Relaxed structures: Zn0.125Cd0.875Se/MgSe0.75Te0.25 on Zn0.25Cd0.75Se(001)

Each layer is strained to the substrate's lattice, and an alloy is one quasirandom cell.

A superlattice of the two layers (Cd20Mg24Se42Te6Zn4), relaxed in r2SCAN:
96
Lattice="8.4825 0 0 0 8.4825 0 0 0 36.8059" pbc="T T T"
Cd 8.443 4.219 0.643
Zn 8.468 0.054 0.721
Cd 4.281 4.129 0.738
Cd 4.252 0.103 0.789
Se 1.985 0.027 2.16
Se 6.49 0.132 2.238
Se 2.095 4.22 2.209
Se 6.39 4.11 2.327
Cd 2.097 6.377 3.722
Cd 6.379 6.385 3.712
Cd 2.089 2.11 3.784
Zn 6.405 2.101 3.759
Se 4.361 2.109 5.181
Se 8.367 2.121 5.251
Se 4.239 6.362 5.271
Se 8.478 6.357 5.312
Cd 4.256 0.021 6.821
Cd 8.464 0.015 6.847
Cd 4.26 4.21 6.83
Cd 8.465 4.221 6.859
Se 2.123 0.004 8.395
Se 2.119 4.239 8.423
Se 6.355 8.479 8.424
Se 6.363 4.244 8.453
Cd 2.087 2.106 9.998
Cd 6.389 2.105 10.005
Cd 2.085 6.38 10.014
Cd 6.384 6.377 10.018
Se 4.239 2.127 11.525
Se 8.478 2.018 11.63
Se 4.243 6.354 11.556
Se 8.465 6.474 11.661
Cd 4.278 0.015 13.101
Zn 8.451 0.024 13.09
Cd 4.271 4.225 13.119
Cd 8.457 4.231 13.106
Se 2.009 -0.001 14.473
Se 6.475 0.106 14.607
Se 2.121 4.249 14.64
Se 6.366 4.134 14.736
Cd 2.122 2.061 16.119
Zn 6.383 2.086 16.123
Cd 2.101 6.428 16.126
Cd 6.384 6.398 16.131
Se 4.356 2.06 17.572
Se 8.385 2.079 17.579
Se 0.008 6.4 17.738
Se 4.236 6.408 17.694
Mg 0.073 4.19 19.022
Mg 4.176 4.206 19.015
Mg 4.278 0.024 19.173
Mg 8.452 0.052 19.156
Se 2.111 0.048 20.584
Se 2.119 4.184 20.561
Se 6.379 0.038 20.687
Te 6.371 4.202 20.669
Mg 2.019 6.355 21.976
Mg 2.121 2.118 22.127
Mg 6.478 6.467 22.203
Mg 6.367 2.015 22.333
Se 0.074 2.104 23.704
Se 4.173 2.104 23.699
Se 0.086 6.373 23.683
Te 4.171 6.369 23.682
Mg 0.122 4.242 25.167
Mg 0.136 8.477 25.19
Mg 4.113 0.102 25.293
Mg 4.125 4.13 25.276
Se 2.096 0.013 26.844
Te 6.389 0.008 26.828
Se 2.095 4.226 26.836
Te 6.39 4.231 26.823
Mg 2.111 2.113 28.327
Mg 2.126 6.369 28.304
Mg 6.361 2.124 28.572
Mg 6.357 6.357 28.555
Se 0.074 2.103 29.892
Se 4.161 2.108 29.917
Se 0.077 6.382 29.89
Se 4.163 6.374 29.91
Mg 0.141 4.235 31.305
Mg 0.036 0.012 31.381
Mg 4.099 4.246 31.368
Mg 4.197 8.478 31.42
Se 6.38 0.025 32.823
Se 2.094 0.011 32.915
Te 6.396 4.226 32.894
Se 2.083 4.229 32.969
Mg 2.082 2.091 34.444
Mg 1.965 6.388 34.385
Mg 6.517 6.509 34.412
Mg 6.381 1.983 34.497
Se 4.224 2.095 35.862
Te 4.246 6.377 35.921
Se 0 1.987 35.98
Se 8.478 6.511 36.051
